Relaxed crystal structures

Be3As2 (Ia-3), no spin, relaxed in r2SCAN:
{"group": "Ia-3", "cell": {"a": 10.597}, "sites": [["Be", "48e", 0.3794, 0.1301, 0.3736], ["As", "8b", 0.25, 0.25, 0.25], ["As", "24d", 0.9949, 0, 0.25]]}
